Relaxed structures from a DFT study of the bcc Mo(110) / 1 atomic plane of hcp Ti(0001) / bcc Mo(110) junction

They can include metastable forms and reference structures, such as a clean host or a free molecule. Learned potentials proposed many of the starting structures, and made any amorphous part.

The stack (Mo150Ti14), relaxed in r2SCAN under constraints:
164
Lattice="7.7343 0 0 0 13.5799 0 0 0 36" pbc="T T F"
Mo 3.867 0 6.5
Mo 6.445 0.905 6.5
Mo 1.289 1.811 6.5
Mo 3.867 2.716 6.5
Mo 6.445 3.621 6.5
Mo 1.289 4.527 6.5
Mo 3.867 5.432 6.5
Mo 6.445 6.337 6.5
Mo 1.289 7.243 6.5
Mo 3.867 8.148 6.5
Mo 6.445 9.053 6.5
Mo 1.289 9.959 6.5
Mo 3.867 10.864 6.5
Mo 6.445 11.769 6.5
Mo 1.289 12.675 6.5
Mo 0 0 8.731
Mo 2.578 0.905 8.731
Mo 5.156 1.811 8.731
Mo 0 2.716 8.731
Mo 2.578 3.621 8.731
Mo 5.156 4.527 8.731
Mo 0 5.432 8.731
Mo 2.578 6.337 8.731
Mo 5.156 7.243 8.731
Mo 0 8.148 8.731
Mo 2.578 9.053 8.731
Mo 5.156 9.959 8.731
Mo 0 10.864 8.731
Mo 2.578 11.769 8.731
Mo 5.156 12.675 8.731
Mo 3.865 0.002 10.967
Mo 6.444 0.908 10.968
Mo 1.288 1.81 10.969
Mo 3.868 2.716 10.969
Mo 6.446 3.619 10.968
Mo 1.291 4.525 10.967
Mo 3.871 5.429 10.963
Mo 6.447 6.335 10.963
Mo 1.288 7.238 10.957
Mo 3.867 8.148 10.961
Mo 6.445 9.053 10.957
Mo 1.289 9.958 10.961
Mo 3.868 10.868 10.957
Mo 6.444 11.771 10.963
Mo 1.285 12.677 10.963
Mo 2.574 0.903 13.202
Mo 5.153 1.808 13.202
Mo 0.002 2.718 13.202
Mo 2.581 3.623 13.202
Mo 5.16 4.53 13.202
Mo 0.003 5.432 13.193
Mo 2.584 6.339 13.188
Mo 5.156 7.245 13.185
Mo 0 8.152 13.182
Mo 2.578 9.053 13.171
Mo 5.156 9.954 13.182
Mo 0 10.861 13.185
Mo 2.572 11.767 13.188
Mo 5.153 12.674 13.193
Mo 7.73 13.576 13.202
Mo 1.305 7.249 15.35
Mo 3.85 10.857 15.35
Mo 6.435 0.9 15.406
Mo 1.288 1.809 15.409
Mo 3.867 2.717 15.409
Mo 6.455 3.626 15.406
Mo 1.308 4.539 15.41
Mo 3.881 5.458 15.409
Mo 6.472 6.351 15.404
Mo 3.856 8.17 15.415
Mo 6.445 9.053 15.397
Mo 1.3 9.936 15.415
Mo 6.418 11.755 15.404
Mo 1.274 12.648 15.409
Mo 3.848 13.567 15.41
Ti 7.703 0 17.643
Ti 2.563 0.871 17.643
Ti 5.15 1.799 17.643
Ti 0.006 2.728 17.643
Ti 2.592 3.656 17.643
Ti 5.187 4.528 17.643
Ti 0.052 5.492 17.643
Ti 2.646 6.522 17.643
Ti 5.326 7.209 17.643
Ti 0.216 8.252 17.643
Ti 4.94 9.855 17.643
Ti 7.564 10.898 17.643
Ti 2.51 11.585 17.643
Ti 5.104 12.615 17.643
Mo 6.436 0.901 19.879
Mo 1.288 1.81 19.876
Mo 3.868 2.719 19.876
Mo 6.455 3.628 19.879
Mo 1.308 4.54 19.876
Mo 3.882 5.459 19.876
Mo 6.472 6.352 19.882
Mo 1.306 7.251 19.936
Mo 3.856 8.171 19.871
Mo 6.445 9.054 19.889
Mo 1.3 9.937 19.871
Mo 3.85 10.858 19.936
Mo 6.418 11.757 19.882
Mo 1.275 12.65 19.876
Mo 3.848 13.568 19.876
Mo 2.574 0.905 22.084
Mo 5.153 1.809 22.083
Mo 0.002 2.719 22.083
Mo 2.581 3.624 22.084
Mo 5.16 4.531 22.084
Mo 0.003 5.433 22.092
Mo 2.584 6.34 22.098
Mo 5.156 7.246 22.101
Mo 0 8.153 22.104
Mo 2.578 9.054 22.115
Mo 5.155 9.956 22.104
Mo 0 10.862 22.101
Mo 2.571 11.768 22.097
Mo 5.153 12.675 22.092
Mo 7.73 13.577 22.084
Mo 3.865 0.002 24.319
Mo 6.444 0.908 24.318
Mo 1.288 1.811 24.316
Mo 3.867 2.717 24.316
Mo 6.446 3.619 24.318
Mo 1.29 4.525 24.319
Mo 3.871 5.429 24.322
Mo 6.446 6.336 24.322
Mo 1.288 7.238 24.329
Mo 3.866 8.149 24.325
Mo 6.445 9.054 24.329
Mo 1.289 9.959 24.325
Mo 3.867 10.869 24.329
Mo 6.443 11.772 24.322
Mo 1.284 12.678 24.322
Mo 7.733 0 26.554
Mo 2.577 0.905 26.554
Mo 5.155 1.81 26.554
Mo 7.733 2.716 26.554
Mo 2.577 3.621 26.554
Mo 5.155 4.526 26.554
Mo 7.733 5.432 26.554
Mo 2.577 6.337 26.554
Mo 5.155 7.242 26.554
Mo 7.733 8.148 26.554
Mo 2.577 9.053 26.554
Mo 5.155 9.958 26.554
Mo 7.733 10.864 26.554
Mo 2.577 11.769 26.554
Mo 5.155 12.674 26.554
Mo 3.866 0 28.785
Mo 6.444 0.905 28.785
Mo 1.288 1.81 28.785
Mo 3.866 2.716 28.785
Mo 6.444 3.621 28.785
Mo 1.288 4.526 28.785
Mo 3.866 5.432 28.785
Mo 6.444 6.337 28.785
Mo 1.288 7.242 28.785
Mo 3.866 8.148 28.785
Mo 6.444 9.053 28.785
Mo 1.288 9.958 28.785
Mo 3.866 10.864 28.785
Mo 6.444 11.769 28.785
Mo 1.288 12.674 28.785

One of the parted halves (Mo75Ti14), relaxed in r2SCAN with the first 30 atoms held:
89
Lattice="7.7343 0 0 0 13.5799 0 0 0 36" pbc="T T F"
Mo 3.867 0 6.5
Mo 6.445 0.905 6.5
Mo 1.289 1.811 6.5
Mo 3.867 2.716 6.5
Mo 6.445 3.621 6.5
Mo 1.289 4.527 6.5
Mo 3.867 5.432 6.5
Mo 6.445 6.337 6.5
Mo 1.289 7.243 6.5
Mo 3.867 8.148 6.5
Mo 6.445 9.053 6.5
Mo 1.289 9.959 6.5
Mo 3.867 10.864 6.5
Mo 6.445 11.769 6.5
Mo 1.289 12.675 6.5
Mo 0 0 8.731
Mo 2.578 0.905 8.731
Mo 5.156 1.811 8.731
Mo 0 2.716 8.731
Mo 2.578 3.621 8.731
Mo 5.156 4.527 8.731
Mo 0 5.432 8.731
Mo 2.578 6.337 8.731
Mo 5.156 7.243 8.731
Mo 0 8.148 8.731
Mo 2.578 9.053 8.731
Mo 5.156 9.959 8.731
Mo 0 10.864 8.731
Mo 2.578 11.769 8.731
Mo 5.156 12.675 8.731
Mo 3.866 0 10.97
Mo 6.444 0.908 10.968
Mo 1.288 1.811 10.969
Mo 3.868 2.716 10.969
Mo 6.446 3.619 10.968
Mo 1.29 4.527 10.97
Mo 3.871 5.429 10.964
Mo 6.447 6.336 10.967
Mo 1.289 7.24 10.959
Mo 3.866 8.149 10.963
Mo 6.445 9.053 10.957
Mo 1.291 9.958 10.963
Mo 3.867 10.867 10.959
Mo 6.444 11.77 10.967
Mo 1.285 12.677 10.964
Mo 2.572 0.905 13.199
Mo 5.153 1.809 13.201
Mo 0.003 2.717 13.201
Mo 2.584 3.621 13.199
Mo 5.164 4.531 13.201
Mo 0.007 5.431 13.189
Mo 2.589 6.342 13.191
Mo 5.158 7.245 13.181
Mo 0.004 8.152 13.184
Mo 2.578 9.053 13.174
Mo 5.152 9.955 13.184
Mo 7.733 10.862 13.181
Mo 2.567 11.765 13.19
Mo 5.149 12.676 13.189
Mo 7.727 13.575 13.201
Mo 1.313 7.239 15.348
Mo 3.843 10.868 15.348
Mo 6.429 0.903 15.406
Mo 1.287 1.807 15.41
Mo 3.869 2.719 15.41
Mo 6.462 3.623 15.406
Mo 1.308 4.534 15.414
Mo 3.89 5.441 15.4
Mo 6.478 6.344 15.408
Mo 3.871 8.157 15.446
Mo 6.445 9.053 15.377
Mo 1.285 9.949 15.445
Mo 6.412 11.762 15.408
Mo 1.266 12.666 15.4
Mo 3.848 13.573 15.414
Ti 2.679 6.451 17.482
Ti 0.198 8.241 17.457
Ti 4.957 9.866 17.457
Ti 2.478 11.655 17.482
Ti 7.711 0.02 17.572
Ti 2.575 0.872 17.566
Ti 5.148 1.793 17.559
Ti 0.01 2.732 17.559
Ti 2.581 3.655 17.566
Ti 5.179 4.506 17.572
Ti 0.06 5.498 17.609
Ti 5.428 7.148 17.602
Ti 7.462 10.958 17.602
Ti 5.096 12.608 17.609

One of the parted halves (Mo75Ti14, net moment 17.4 μB), relaxed in r2SCAN with the first 30 atoms held:
89
Lattice="7.7343 0 0 0 13.5799 0 0 0 36" pbc="T T F"
Mo 3.867 0 6.5
Mo 6.445 0.905 6.5
Mo 1.289 1.811 6.5
Mo 3.867 2.716 6.5
Mo 6.445 3.621 6.5
Mo 1.289 4.527 6.5
Mo 3.867 5.432 6.5
Mo 6.445 6.337 6.5
Mo 1.289 7.243 6.5
Mo 3.867 8.148 6.5
Mo 6.445 9.053 6.5
Mo 1.289 9.959 6.5
Mo 3.867 10.864 6.5
Mo 6.445 11.769 6.5
Mo 1.289 12.675 6.5
Mo 0 0 8.731
Mo 2.578 0.905 8.731
Mo 5.156 1.811 8.731
Mo 0 2.716 8.731
Mo 2.578 3.621 8.731
Mo 5.156 4.527 8.731
Mo 0 5.432 8.731
Mo 2.578 6.337 8.731
Mo 5.156 7.243 8.731
Mo 0 8.148 8.731
Mo 2.578 9.053 8.731
Mo 5.156 9.959 8.731
Mo 0 10.864 8.731
Mo 2.578 11.769 8.731
Mo 5.156 12.675 8.731
Mo 3.866 0.004 10.969
Mo 6.444 0.91 10.969
Mo 1.289 1.811 10.973
Mo 3.867 2.716 10.973
Mo 6.446 3.616 10.969
Mo 1.29 4.523 10.969
Mo 3.872 5.427 10.963
Mo 6.446 6.333 10.964
Mo 1.289 7.237 10.955
Mo 3.867 8.147 10.962
Mo 6.445 9.053 10.957
Mo 1.289 9.96 10.962
Mo 3.868 10.87 10.955
Mo 6.444 11.774 10.964
Mo 1.284 12.68 10.963
Mo 2.571 0.905 13.207
Mo 5.151 1.809 13.209
Mo 0.005 2.718 13.209
Mo 2.585 3.622 13.208
Mo 5.163 4.529 13.207
Mo 0.007 5.427 13.19
Mo 2.588 6.335 13.186
Mo 5.161 7.239 13.183
Mo 0 8.15 13.177
Mo 2.578 9.053 13.158
Mo 5.156 9.957 13.177
Mo 7.73 10.867 13.182
Mo 2.568 11.772 13.186
Mo 5.149 12.68 13.19
Mo 7.728 13.578 13.207
Mo 1.32 7.247 15.344
Mo 3.837 10.859 15.344
Mo 6.431 0.903 15.424
Mo 1.291 1.809 15.433
Mo 3.865 2.718 15.433
Mo 6.459 3.623 15.424
Mo 1.313 4.539 15.429
Mo 3.893 5.452 15.423
Mo 6.488 6.349 15.414
Mo 3.873 8.16 15.413
Mo 6.445 9.053 15.39
Mo 1.283 9.947 15.412
Mo 6.403 11.758 15.414
Mo 1.264 12.654 15.423
Mo 3.844 13.568 15.429
Ti 2.713 6.527 17.523
Ti 0.289 8.277 17.488
Ti 4.869 9.83 17.488
Ti 2.444 11.578 17.523
Ti 2.567 0.852 17.598
Ti 5.145 1.793 17.585
Ti 0.011 2.734 17.585
Ti 2.59 3.674 17.598
Ti 5.201 4.537 17.579
Ti 0.105 5.505 17.573
Ti 5.392 7.223 17.583
Ti 7.499 10.883 17.582
Ti 5.052 12.602 17.573
Ti 7.69 13.569 17.579

One of the parted halves (Mo75), relaxed in r2SCAN with the first 30 atoms held:
75
Lattice="7.7343 0 0 0 13.5799 0 0 0 36" pbc="T T F"
Mo 7.733 0 26.554
Mo 2.577 0.905 26.554
Mo 5.155 1.81 26.554
Mo 7.733 2.716 26.554
Mo 2.577 3.621 26.554
Mo 5.155 4.526 26.554
Mo 7.733 5.432 26.554
Mo 2.577 6.337 26.554
Mo 5.155 7.242 26.554
Mo 7.733 8.148 26.554
Mo 2.577 9.053 26.554
Mo 5.155 9.958 26.554
Mo 7.733 10.864 26.554
Mo 2.577 11.769 26.554
Mo 5.155 12.674 26.554
Mo 3.866 0 28.785
Mo 6.444 0.905 28.785
Mo 1.288 1.81 28.785
Mo 3.866 2.716 28.785
Mo 6.444 3.621 28.785
Mo 1.288 4.526 28.785
Mo 3.866 5.432 28.785
Mo 6.444 6.337 28.785
Mo 1.288 7.242 28.785
Mo 3.866 8.148 28.785
Mo 6.444 9.053 28.785
Mo 1.288 9.958 28.785
Mo 3.866 10.864 28.785
Mo 6.444 11.769 28.785
Mo 1.288 12.674 28.785
Mo 3.865 0 19.956
Mo 6.443 0.906 19.956
Mo 1.288 1.811 19.956
Mo 3.867 2.716 19.956
Mo 6.444 3.622 19.956
Mo 1.287 4.527 19.956
Mo 3.865 5.432 19.956
Mo 6.444 6.337 19.956
Mo 1.288 7.243 19.955
Mo 3.866 8.148 19.956
Mo 6.444 9.054 19.956
Mo 1.287 9.96 19.956
Mo 3.866 10.865 19.956
Mo 6.444 11.769 19.956
Mo 1.288 12.675 19.956
Mo 7.733 0 22.08
Mo 2.577 0.905 22.08
Mo 5.155 1.811 22.08
Mo 7.733 2.716 22.08
Mo 2.577 3.622 22.08
Mo 5.155 4.527 22.08
Mo 7.733 5.432 22.08
Mo 2.577 6.337 22.08
Mo 5.155 7.243 22.08
Mo 7.733 8.148 22.08
Mo 2.577 9.054 22.08
Mo 5.155 9.959 22.08
Mo 7.733 10.864 22.08
Mo 2.577 11.77 22.08
Mo 5.155 12.675 22.08
Mo 3.866 0 24.323
Mo 6.444 0.906 24.323
Mo 1.288 1.811 24.323
Mo 3.866 2.716 24.323
Mo 6.444 3.621 24.323
Mo 1.288 4.527 24.323
Mo 3.866 5.432 24.323
Mo 6.444 6.337 24.323
Mo 1.288 7.243 24.323
Mo 3.866 8.148 24.323
Mo 6.444 9.053 24.323
Mo 1.288 9.959 24.323
Mo 3.866 10.864 24.323
Mo 6.444 11.769 24.323
Mo 1.288 12.675 24.323
